Relaxed surfaces of BaMg2N2 (P-3m1)

Miller indices refer to the conventional cell with roughly a = 3.7 Å, c = 6.8 Å. A slab's termination, or an adsorbate's site, needn't be the most stable one. Unless it was free, the lattice is the bulk crystal's, which may come from another functional.

A (10-11) slab (5 Ba, 10 Mg and 10 N atoms), relaxed in r2SCAN:
25
Lattice="3.6792 0 0 1.8396 7.4199 0 0 0 28.9742" pbc="T T F"
Mg 1.84 1.865 8.214
Ba 3.679 5.946 8.408
N 3.679 0.97 8.652
N 1.84 3.875 9.025
Mg 3.679 2.938 9.741
Mg 3.679 0.426 10.741
N 3.679 6.889 11.445
Ba 1.84 4.773 11.641
N 3.679 2.395 11.774
Mg 1.84 1.481 12.43
Mg 3.679 6.512 13.67
N 1.84 5.578 14.384
Ba 3.679 3.315 14.487
N 1.84 1.053 14.59
Mg 3.679 0.118 15.304
Mg 1.84 5.15 16.544
N 3.679 4.236 17.2
Ba 1.84 1.858 17.334
N 1.84 7.162 17.529
Mg 3.679 6.205 18.233
Mg 3.679 3.692 19.233
N 1.84 2.755 19.95
N 3.679 5.661 20.322
Ba 3.679 0.684 20.566
Mg 1.84 4.766 20.76

A (20-21) slab (14 Ba, 28 Mg and 28 N atoms), relaxed in r2SCAN:
70
Lattice="7.3584 0 0 1.8396 13.7755 0 0 0 26.6495" pbc="T T F"
Ba 1.84 12.228 7.01
Mg 3.652 9.228 8.336
Mg 7.386 9.227 8.339
N 3.534 11.29 8.549
N 7.504 11.291 8.552
N 5.519 8.547 8.875
N 1.84 8.446 8.975
Ba 3.676 6.172 9.179
Ba 7.359 6.168 9.177
Mg 5.518 10.821 9.279
Mg 1.841 10.638 9.611
Mg 1.847 2.438 9.844
Mg 5.511 2.429 9.824
N 1.838 4.479 10.3
N 5.52 4.467 10.279
N 3.68 1.635 10.449
N 7.357 1.614 10.413
Ba 3.696 13.133 10.643
Ba 7.343 13.126 10.644
Mg 5.519 8.623 11.012
Mg 1.839 8.497 11.137
Mg 3.692 3.72 11.202
Mg 7.345 3.71 11.196
N 5.519 10.847 11.459
N 1.839 10.775 11.623
N 3.69 7.904 12.004
N 7.348 7.905 12.004
Mg 3.691 10.053 12.391
Mg 7.347 10.051 12.391
Mg 7.356 1.435 12.625
Mg 3.681 1.466 12.617
Ba 5.52 5.932 12.703
Ba 1.837 5.831 12.755
N 3.673 3.618 13.289
N 7.364 3.604 13.279
N 1.845 0.69 13.36
N 5.513 0.704 13.371
Ba 1.839 12.152 13.946
Ba 5.521 12.253 13.894
Mg 1.838 2.842 14.032
Mg 5.521 2.873 14.025
Mg 3.667 8.031 14.259
Mg 7.37 8.032 14.259
N 3.669 10.18 14.645
N 7.369 10.178 14.645
N 5.519 7.309 15.026
N 1.839 7.236 15.191
Mg 1.827 0.589 15.447
Mg 5.532 0.598 15.453
Mg 5.519 9.587 15.512
Mg 1.84 9.461 15.637
Ba 3.662 4.951 16.007
Ba 7.374 4.958 16.005
N 1.839 2.673 16.201
N 5.52 2.694 16.237
N 5.52 13.605 16.349
N 1.838 13.617 16.371
Mg 3.672 1.87 16.805
Mg 7.366 1.879 16.825
Mg 5.517 7.446 17.038
Mg 1.84 7.262 17.371
Ba 3.682 11.912 17.471
Ba 7.358 11.916 17.472
N 5.518 9.638 17.674
N 1.84 9.537 17.774
N 3.824 6.793 18.101
N 7.213 6.792 18.098
Mg 3.706 8.856 18.313
Mg 7.331 8.856 18.311
Ba 5.518 5.856 19.639

A (10-12) slab (12 Ba, 24 Mg and 24 N atoms), relaxed in r2SCAN:
60
Lattice="7.3584 0 0 0 9.2473 0 0 0 29.6535" pbc="T T F"
Ba 0 0.721 7.874
Mg 3.679 3.121 8.477
Mg 0 3.644 8.492
N 1.704 2.435 8.649
N 5.655 2.435 8.649
N 3.679 4.837 9.901
Ba 1.902 7.027 9.915
Ba 5.456 7.027 9.915
N 0 5.038 9.98
Mg 1.857 3.791 10.309
Mg 5.502 3.791 10.309
Mg 1.925 1.065 10.388
Mg 5.434 1.065 10.388
N 0 9.217 10.565
N 3.679 9.2 10.797
N 1.847 2.604 12.013
N 5.512 2.604 12.013
Mg 0 1.585 12.265
Mg 3.679 1.549 12.358
Mg 0 8.156 12.541
Mg 3.679 8.136 12.617
Ba 0 4.992 12.668
Ba 3.679 4.956 12.668
N 1.832 7.013 13.041
N 5.526 7.013 13.041
N 0 0.441 14.121
N 3.679 0.442 14.204
Mg 1.824 8.601 14.495
Mg 5.535 8.601 14.495
Ba 1.815 2.66 14.827
Ba 5.543 2.66 14.827
Mg 1.824 5.966 15.159
Mg 5.535 5.966 15.159
N 3.679 4.878 15.449
N 0 4.879 15.533
N 1.832 7.554 16.613
N 5.526 7.554 16.613
Ba 0 0.328 16.986
Ba 3.679 0.364 16.985
Mg 3.679 6.431 17.036
Mg 0 6.412 17.112
Mg 3.679 3.771 17.295
Mg 0 3.735 17.388
N 1.847 2.716 17.64
N 5.512 2.716 17.64
N 3.679 5.368 18.857
N 0 5.35 19.089
Mg 1.857 1.529 19.344
Mg 5.502 1.529 19.344
Mg 1.925 4.255 19.265
Mg 5.434 4.255 19.265
N 0 0.282 19.674
Ba 1.902 7.541 19.738
Ba 5.456 7.541 19.738
N 3.679 0.484 19.753
N 1.704 2.885 21.005
N 5.655 2.885 21.005
Mg 0 1.676 21.162
Mg 3.679 2.199 21.176
Ba 0 4.599 21.779
